Relaxed crystal structures

CrAs (P4/nmm), relaxed in r2SCAN:
{"group": "P4/nmm", "origin": 2, "cell": {"a": 3.605, "c": 5.144}, "sites": [["Cr", "2c", 0.25, 0.25, 0.2204], ["As", "2c", 0.25, 0.25, 0.7187]]}

CrAs (P213), no spin, relaxed in r2SCAN:
{"group": "P2_13", "cell": {"a": 4.739}, "sites": [["Cr", "4a", 0.1232, 0.1232, 0.1232], ["As", "4a", 0.4125, 0.4125, 0.4125]]}

CrSn (R3), relaxed in r2SCAN:
{"group": "R3", "cell": {"a": 7.709, "c": 9.196}, "sites": [["Cr", "3a", 0, 0, 0], ["Cr", "9b", 0.0373, 0.7525, 0.4877], ["Sn", "3a", 0, 0, 0.6931], ["Sn", "9b", 0.1069, 0.407, 0.9192]]}

CrGa (Pnma), relaxed in r2SCAN:
{"group": "Pnma", "cell": {"a": 4.839, "b": 4.451, "c": 5.436}, "sites": [["Cr", "4c", 0.0762, 0.25, 0.1266], ["Ga", "4c", 0.0967, 0.25, 0.6243]]}

MnGe (P213), relaxed in PBEsol:
{"group": "P2_13", "cell": {"a": 4.681}, "sites": [["Mn", "4a", 0.1126, 0.1126, 0.1126], ["Ge", "4a", 0.4068, 0.4068, 0.4068]]}

MnGe (P6/mmm), relaxed in r2SCAN:
{"group": "P6/mmm", "cell": {"a": 5.074, "c": 4.094}, "sites": [["Mn", "3f", 0.5, 0, 0], ["Ge", "1a", 0, 0, 0], ["Ge", "2d", "1/3", "2/3", 0.5]]}
